Relaxed structures: Pmmn CuTe(001) on C2/c Nb2O5(001)

5 cells of CuTe(001) on 2 of Nb2O5(001), with [110] along [010]; the film is strained by +2.6% and −4.8% in the plane and +1.3% along its normal. The learned potential PET-MAD placed the film on the substrate, for up to three pairs of terminations. DFT then relaxed up to 6 Å on each side of the interface, with the rest of the substrate held and the rest of the film rigid, and the same atoms of each slab alone.

The interface (20 Cu, 28 Nb, 70 O and 20 Te atoms), relaxed in r2SCAN+rVV10:
138
Lattice="4.868 0 0 0 12.77 0 0 0 46.08" pbc="T T F"
O 4.671 0.32 6.689
O 2.237 6.705 6.689
O 2.279 1.423 7.636
O 4.713 7.808 7.636
O 0.837 4.542 7.843
O 3.271 10.927 7.843
Nb 3.737 0.073 8.084
Nb 1.303 6.458 8.084
Nb 1.222 2.748 8.433
Nb 3.656 9.133 8.433
O 4.513 1.913 8.99
O 2.079 8.298 8.99
O 2.74 5.799 9.394
O 0.306 12.184 9.394
O 2.129 3 9.933
O 4.563 9.386 9.933
O 2.753 0.402 10.342
O 0.319 6.787 10.342
O 4.367 3.965 10.925
O 1.933 10.35 10.925
Nb 3.684 2.138 11.02
Nb 3.683 5.736 10.954
Nb 1.25 8.523 11.02
Nb 1.25 12.121 10.954
O 0.351 1.166 11.65
O 2.785 7.551 11.65
O 2.153 5.054 12.158
O 4.587 11.439 12.158
O 2.71 2.166 12.518
O 0.276 8.551 12.518
O 4.516 6.043 13.028
O 2.082 12.428 13.028
Nb 1.175 1.456 13.684
O 0.486 3.24 13.68
Nb 1.175 5.024 13.676
Nb 3.609 7.841 13.684
O 2.92 9.625 13.68
Nb 3.609 11.409 13.676
O 4.516 0.438 14.332
O 2.082 6.823 14.332
O 2.71 4.315 14.843
O 0.276 10.7 14.843
O 2.158 1.446 15.195
O 4.592 7.831 15.195
O 0.352 5.323 15.705
O 2.786 11.708 15.705
Nb 3.693 0.736 16.361
O 4.382 2.52 16.357
Nb 3.693 4.304 16.354
Nb 1.259 7.121 16.361
O 1.948 8.905 16.357
Nb 1.259 10.689 16.354
O 2.786 6.103 17.01
O 0.352 12.488 17.01
O 2.158 3.595 17.52
O 4.592 9.98 17.52
O 2.71 0.726 17.872
O 0.276 7.111 17.872
O 4.516 4.603 18.382
O 2.082 10.988 18.382
Nb 1.175 0.016 19.038
O 0.486 1.8 19.035
Nb 1.175 3.584 19.031
Nb 3.609 6.401 19.038
O 2.92 8.185 19.035
Nb 3.609 9.969 19.031
O 2.082 5.382 19.687
O 4.516 11.768 19.687
O 2.728 2.854 20.152
O 0.294 9.239 20.166
O 4.597 6.373 20.553
O 2.16 12.751 20.557
O 0.359 3.866 21.047
O 2.79 10.25 21.059
Nb 3.696 2.874 21.663
Nb 1.27 5.684 21.727
Nb 1.25 9.274 21.682
Nb 3.689 12.06 21.745
O 4.386 1.062 21.757
O 1.952 7.458 21.773
O 2.768 4.622 22.348
O 0.326 11.009 22.352
O 2.134 2.029 22.77
O 4.566 8.421 22.792
O 0.304 5.626 23.27
O 2.744 12.006 23.305
O 4.509 3.105 23.662
O 2.076 9.502 23.715
Nb 1.215 2.29 24.264
Nb 3.652 8.671 24.292
Nb 3.715 4.961 24.543
Nb 1.293 11.352 24.601
O 0.831 0.49 24.834
O 3.282 6.864 24.856
O 2.286 3.623 25.038
O 4.71 10.016 25.061
O 4.739 4.647 25.872
O 2.249 11.11 25.991
Te 2.734 8.625 28.432
Te 4.636 11.178 28.432
Te 1.72 0.993 28.466
Te 3.654 3.465 28.509
Te 0.81 6.086 28.465
Cu 4.175 7.362 30.137
Cu 1.286 9.924 30.107
Cu 3.153 12.432 30.13
Cu 0.274 2.23 30.202
Cu 2.232 4.787 30.187
Cu 4.674 4.816 30.649
Cu 1.735 7.328 30.633
Cu 3.725 9.943 30.646
Cu 0.713 12.402 30.643
Cu 2.705 2.232 30.68
Te 4.153 0.932 32.349
Te 3.219 6.096 32.338
Te 0.297 8.629 32.323
Te 2.22 11.172 32.338
Te 1.238 3.519 32.36
Te 1.738 0.961 35.705
Te 3.685 3.515 35.705
Te 0.764 6.069 35.705
Te 2.711 8.623 35.705
Te 4.659 11.177 35.705
Cu 0.287 2.247 37.401
Cu 2.234 4.801 37.401
Cu 4.181 7.355 37.401
Cu 1.261 9.909 37.401
Cu 3.208 12.463 37.401
Cu 2.719 2.242 37.888
Cu 4.666 4.796 37.888
Cu 1.746 7.35 37.888
Cu 3.693 9.904 37.888
Cu 0.772 12.458 37.888
Te 4.17 0.958 39.591
Te 1.249 3.512 39.591
Te 3.196 6.066 39.591
Te 0.275 8.62 39.591
Te 2.223 11.174 39.591

The strained slab of Pmmn CuTe(001) alone (20 Cu and 20 Te atoms), relaxed in r2SCAN+rVV10:
40
Lattice="4.868 0 0 0 12.77 0 0 0 24" pbc="T T F"
Te 1.742 0.947 6.475
Te 3.689 3.501 6.475
Te 0.769 6.054 6.475
Te 2.716 8.608 6.475
Te 4.663 11.162 6.475
Cu 0.283 2.225 8.17
Cu 2.23 4.779 8.17
Cu 4.177 7.333 8.17
Cu 1.256 9.887 8.17
Cu 3.204 12.441 8.17
Cu 2.717 2.224 8.662
Cu 4.664 4.778 8.662
Cu 1.743 7.332 8.662
Cu 3.69 9.886 8.662
Cu 0.769 12.44 8.662
Te 4.176 0.947 10.348
Te 1.256 3.501 10.348
Te 3.203 6.054 10.348
Te 0.282 8.608 10.348
Te 2.229 11.162 10.348
Te 1.74 0.947 13.588
Te 3.687 3.501 13.588
Te 0.766 6.055 13.588
Te 2.713 8.609 13.588
Te 4.66 11.163 13.588
Cu 0.289 2.233 15.284
Cu 2.236 4.787 15.284
Cu 4.183 7.341 15.284
Cu 1.263 9.895 15.284
Cu 3.21 12.449 15.284
Cu 2.721 2.228 15.771
Cu 4.668 4.782 15.771
Cu 1.748 7.336 15.771
Cu 3.695 9.89 15.771
Cu 0.774 12.444 15.771
Te 4.172 0.944 17.473
Te 1.251 3.498 17.473
Te 3.198 6.052 17.473
Te 0.277 8.606 17.473
Te 2.225 11.16 17.473
